Relaxed surfaces of Sc4O4Se3 (Amm2)

Miller indices refer to the conventional cell with roughly a = 8.1 Å, b = 3.6 Å, c = 11.9 Å. A slab's termination, or an adsorbate's site, needn't be the most stable one. Unless it was free, the lattice is the bulk crystal's, which may come from another functional.

A (100) slab (8 O, 8 Sc and 6 Se atoms), relaxed in RPBE with the first 8 atoms held:
22
Lattice="3.6262 0 0 0 11.9222 0 0 0 23.0682" pbc="T T F"
Se 1.813 2.023 10.291
Se 0 7.984 10.291
O 0 4.844 11.534
Sc 1.813 5.94 11.534
O 1.813 10.805 11.534
Sc 0 11.901 11.534
Se 1.813 2.023 12.777
Se 0 7.984 12.777
Se 0 8.153 7.536
O 0 4.921 7.647
Sc 1.813 5.999 7.746
Sc 0 4.088 9.553
O 1.813 5.166 9.585
Sc 1.813 10.106 9.552
O 0 11.048 9.567
Sc 0 4.145 13.516
O 1.813 5.087 13.502
Sc 1.813 10.049 13.515
O 0 11.127 13.483
Sc 0 0.038 15.322
O 1.813 10.882 15.421
Se 1.813 2.191 15.532

A (100) slab (8 O, 8 Sc and 6 Se atoms), relaxed in RPBE with the first 13 atoms held:
22
Lattice="3.6262 0 0 0 11.9222 0 0 0 23.0682" pbc="T T F"
Se 0 8.153 6.286
O 0 4.921 6.397
Sc 1.813 5.999 6.496
Sc 0 4.088 8.303
O 1.813 5.166 8.335
Sc 1.813 10.106 8.302
O 0 11.048 8.317
Se 1.813 2.023 9.041
Se 0 7.984 9.041
O 0 4.844 10.284
Sc 1.813 5.94 10.284
O 1.813 10.805 10.284
Sc 0 11.901 10.284
Se 0 7.834 11.745
Se 1.813 1.92 11.788
Sc 0 4.107 12.188
O 1.813 5.016 12.241
Sc 1.813 9.934 12.224
O 0 11.028 12.223
Sc 0 11.716 14.108
O 1.813 10.653 14.164
Se 1.813 1.931 14.409

A (100) slab with N added as an adsorbate (1 N, 16 O, 16 Sc and 12 Se atoms, net moment 1 μB), relaxed in RPBE with the first 26 atoms held:
45
Lattice="7.2524 0 0 0 11.9222 0 0 0 23.0682" pbc="T T F"
Se 0 8.153 6.286
Se 3.626 8.153 6.286
O 0 4.921 6.397
O 3.626 4.921 6.397
Sc 1.813 5.999 6.496
Sc 5.439 5.999 6.496
Sc 0 4.088 8.303
Sc 3.626 4.088 8.303
O 1.813 5.166 8.335
O 5.439 5.166 8.335
Sc 1.813 10.106 8.302
Sc 5.439 10.106 8.302
O 0 11.048 8.317
O 3.626 11.048 8.317
Se 1.813 2.023 9.041
Se 5.439 2.023 9.041
Se 0 7.984 9.041
Se 3.626 7.984 9.041
O 0 4.844 10.284
O 3.626 4.844 10.284
Sc 1.813 5.94 10.284
Sc 5.439 5.94 10.284
O 1.813 10.805 10.284
O 5.439 10.805 10.284
Sc 0 11.901 10.284
Sc 3.626 11.901 10.284
Se 5.449 1.938 11.728
Se 0.001 7.842 11.738
Se 3.626 7.84 11.758
Sc 3.644 4.1 12.177
Sc 7.233 4.106 12.183
O 1.817 4.969 12.194
Sc 5.419 9.95 12.209
Sc 1.836 9.961 12.235
O 3.629 11.072 12.236
O 7.248 11.062 12.205
O 5.435 5.022 12.266
Se 1.766 1.993 13.217
Sc 7.245 11.672 14.118
O 1.775 10.644 14.153
O 5.473 10.605 14.182
Se 5.46 1.946 14.347
Sc 3.684 11.638 14.294
Se 1.725 1.714 15.802
N 2.99 0.595 16.152

A (100) slab with N added as an adsorbate (1 N, 16 O, 16 Sc and 12 Se atoms, net moment 1 μB), relaxed in RPBE with the first 26 atoms held:
45
Lattice="7.2524 0 0 0 11.9222 0 0 0 23.0682" pbc="T T F"
Se 0 8.153 6.286
Se 3.626 8.153 6.286
O 0 4.921 6.397
O 3.626 4.921 6.397
Sc 1.813 5.999 6.496
Sc 5.439 5.999 6.496
Sc 0 4.088 8.303
Sc 3.626 4.088 8.303
O 1.813 5.166 8.335
O 5.439 5.166 8.335
Sc 1.813 10.106 8.302
Sc 5.439 10.106 8.302
O 0 11.048 8.317
O 3.626 11.048 8.317
Se 1.813 2.023 9.041
Se 5.439 2.023 9.041
Se 0 7.984 9.041
Se 3.626 7.984 9.041
O 0 4.844 10.284
O 3.626 4.844 10.284
Sc 1.813 5.94 10.284
Sc 5.439 5.94 10.284
O 1.813 10.805 10.284
O 5.439 10.805 10.284
Sc 0 11.901 10.284
Sc 3.626 11.901 10.284
Se 1.812 2.074 11.444
Se 3.644 7.853 11.72
Se 7.234 7.855 11.723
O 1.813 5.141 12.248
O 5.439 5.053 12.225
Sc 1.814 9.914 12.225
O 0.04 11.085 12.221
O 3.586 11.085 12.221
Sc 0.01 4.194 12.263
Sc 3.618 4.193 12.263
Sc 5.439 9.975 12.266
Se 5.439 1.957 12.942
O 5.441 10.608 14.135
O 1.812 10.465 14.189
Sc 0.084 11.673 14.183
Sc 3.54 11.676 14.183
N 1.812 1.17 14.34
Se 1.812 2.987 14.282
Se 5.438 1.626 15.347

A (100) slab with N added as an adsorbate (1 N, 16 O, 16 Sc and 12 Se atoms, net moment 1 μB), relaxed in RPBE with the first 26 atoms held:
45
Lattice="7.2524 0 0 0 11.9222 0 0 0 23.0682" pbc="T T F"
Se 0 8.153 6.286
Se 3.626 8.153 6.286
O 0 4.921 6.397
O 3.626 4.921 6.397
Sc 1.813 5.999 6.496
Sc 5.439 5.999 6.496
Sc 0 4.088 8.303
Sc 3.626 4.088 8.303
O 1.813 5.166 8.335
O 5.439 5.166 8.335
Sc 1.813 10.106 8.302
Sc 5.439 10.106 8.302
O 0 11.048 8.317
O 3.626 11.048 8.317
Se 1.813 2.023 9.041
Se 5.439 2.023 9.041
Se 0 7.984 9.041
Se 3.626 7.984 9.041
O 0 4.844 10.284
O 3.626 4.844 10.284
Sc 1.813 5.94 10.284
Sc 5.439 5.94 10.284
O 1.813 10.805 10.284
O 5.439 10.805 10.284
Sc 0 11.901 10.284
Sc 3.626 11.901 10.284
Se 2.166 2.012 11.626
Se 5.779 1.954 11.646
Se 3.641 7.889 11.748
Se 0.021 7.902 11.756
Sc 1.807 10.022 12.244
Sc 5.475 9.993 12.231
O 0.026 11.078 12.203
O 3.643 11.051 12.214
Sc 0.005 4.116 12.306
Sc 3.623 4.235 12.281
O 1.807 5.096 12.256
O 5.472 5.067 12.278
N 6.911 2.193 13.603
Sc 7.228 0.092 14.04
O 5.467 10.894 14.128
Sc 3.651 11.826 14.069
O 1.823 10.986 14.174
Se 2.964 2.438 14.301
Se 6.014 2.244 15.249

A (100) slab with N added as an adsorbate (1 N, 16 O, 16 Sc and 12 Se atoms), relaxed in RPBE with the first 26 atoms held:
45
Lattice="7.2524 0 0 0 11.9222 0 0 0 23.0682" pbc="T T F"
Se 0 8.153 6.286
Se 3.626 8.153 6.286
O 0 4.921 6.397
O 3.626 4.921 6.397
Sc 1.813 5.999 6.496
Sc 5.439 5.999 6.496
Sc 0 4.088 8.303
Sc 3.626 4.088 8.303
O 1.813 5.166 8.335
O 5.439 5.166 8.335
Sc 1.813 10.106 8.302
Sc 5.439 10.106 8.302
O 0 11.048 8.317
O 3.626 11.048 8.317
Se 1.813 2.023 9.041
Se 5.439 2.023 9.041
Se 0 7.984 9.041
Se 3.626 7.984 9.041
O 0 4.844 10.284
O 3.626 4.844 10.284
Sc 1.813 5.94 10.284
Sc 5.439 5.94 10.284
O 1.813 10.805 10.284
O 5.439 10.805 10.284
Sc 0 11.901 10.284
Sc 3.626 11.901 10.284
Se 0 7.755 11.84
Se 3.625 7.757 11.797
Se 1.814 1.89 11.941
Se 5.427 1.889 11.874
Sc 0.002 4.104 12.141
Sc 3.625 4.107 12.144
Sc 1.813 9.827 12.149
Sc 5.437 9.824 12.147
O 1.812 4.995 12.244
O 5.44 4.99 12.245
O 3.627 10.969 12.211
O 7.25 10.927 12.269
Sc 3.628 11.438 14.133
O 5.347 10.35 14.186
O 1.9 10.358 14.184
Sc 7.248 11.144 14.304
Se 5.428 1.849 14.533
Se 1.767 1.861 14.57
N 7.247 1.13 15.015

A (100) slab (16 O, 16 Sc and 12 Se atoms), relaxed in RPBE with the first 26 atoms held:
44
Lattice="7.2524 0 0 0 11.9222 0 0 0 23.0682" pbc="T T F"
Se 0 8.153 6.286
Se 3.626 8.153 6.286
O 0 4.921 6.397
O 3.626 4.921 6.397
Sc 1.813 5.999 6.496
Sc 5.439 5.999 6.496
Sc 0 4.088 8.303
Sc 3.626 4.088 8.303
O 1.813 5.166 8.335
O 5.439 5.166 8.335
Sc 1.813 10.106 8.302
Sc 5.439 10.106 8.302
O 0 11.048 8.317
O 3.626 11.048 8.317
Se 1.813 2.023 9.041
Se 5.439 2.023 9.041
Se 0 7.984 9.041
Se 3.626 7.984 9.041
O 0 4.844 10.284
O 3.626 4.844 10.284
Sc 1.813 5.94 10.284
Sc 5.439 5.94 10.284
O 1.813 10.805 10.284
O 5.439 10.805 10.284
Sc 0 11.901 10.284
Sc 3.626 11.901 10.284
Se 5.44 1.96 11.696
Se 3.631 7.85 11.75
Se 7.246 7.847 11.751
Sc 3.661 4.114 12.194
Sc 7.22 4.118 12.194
O 1.814 4.954 12.203
Sc 1.812 9.938 12.224
Sc 5.439 9.982 12.241
O 3.627 11.078 12.221
O 7.25 11.074 12.219
O 5.439 5.051 12.265
Se 1.805 1.937 13.146
O 1.813 10.612 14.132
O 5.439 10.714 14.189
Sc 0.025 11.732 14.158
Sc 3.603 11.734 14.157
Se 5.431 2.036 14.304
Se 1.81 1.573 15.534
